Relaxed crystal structures

CsK2AsO4 (I-42m), relaxed in HSE06:
{"group": "I-42m", "cell": {"a": 6.399, "c": 8.01}, "sites": [["Cs", "2a", 0, 0, 0], ["K", "4d", 0, 0.5, 0.25], ["As", "2b", 0, 0, 0.5], ["O", "8i", 0.1544, 0.1544, 0.3799]]}

CsLuO2 (R-3m), relaxed in HSE06:
{"group": "R-3m", "cell": {"a": 3.469, "c": 20.426}, "sites": [["Cs", "3a", 0, 0, 0], ["Lu", "3b", 0, 0, 0.5], ["O", "6c", 0, 0, 0.2208]]}

CsRbLu2O4 (Pnma), relaxed in HSE06:
{"group": "Pbnm", "cell": {"a": 6.881, "b": 5.963, "c": 13.307}, "sites": [["Cs", "4c", 0.1211, 0.9164, 0.25], ["Rb", "4c", 0.626, 0.916, 0.25], ["Lu", "8d", 0.1251, 0.2509, -0.0005], ["O", "8d", 0.1237, 0.582, 0.0833], ["O", "8d", 0.6269, 0.5847, 0.0845]]}

CsLu2AuO4 (P-6m2), relaxed in HSE06:
{"group": "P-6m2", "cell": {"a": 3.472, "c": 12.837}, "sites": [["Cs", "1e", "2/3", "1/3", 0], ["Au", "1f", "2/3", "1/3", 0.5], ["Lu", "2g", 0, 0, 0.2653], ["O", "2h", "1/3", "2/3", 0.1785], ["O", "2i", "2/3", "1/3", 0.3424]]}

Cs2RbLu3O6 (Cmcm), relaxed in HSE06:
{"group": "Cmcm", "cell": {"a": 10.351, "b": 5.976, "c": 13.411}, "sites": [["Rb", "4c", 0, 0.6666, 0.25], ["Cs", "8g", 0.3332, 0.6664, 0.25], ["Lu", "4a", 0, 0, 0], ["Lu", "8e", 0.3339, 0, 0], ["O", "8f", 0, 0.3356, 0.0834], ["O", "16h", 0.3345, 0.3322, 0.0828]]}

CsRbLu2O4 (P63/mmc), relaxed in HSE06:
{"group": "P6_3/mmc", "cell": {"a": 3.444, "c": 26.553}, "sites": [["Rb", "2a", 0, 0, 0], ["Cs", "2c", "1/3", "2/3", 0.25], ["Lu", "4f", "1/3", "2/3", 0.6218], ["O", "4f", "1/3", "2/3", 0.0797], ["O", "4e", 0, 0, 0.1637]]}

CsRbLu2O4 (P2/c), relaxed in HSE06:
{"group": "P2/c", "cell": {"a": 6.954, "b": 6.88, "c": 5.962, "beta": 106.52}, "sites": [["Cs", "2f", 0.5, 0.3709, 0.25], ["Rb", "2f", 0.5, 0.8761, 0.25], ["Lu", "2e", 0, 0.1241, 0.25], ["Lu", "2e", 0, 0.6257, 0.25], ["O", "4g", 0.1696, 0.123, 0.9713], ["O", "4g", 0.1654, 0.6265, 0.9731]]}
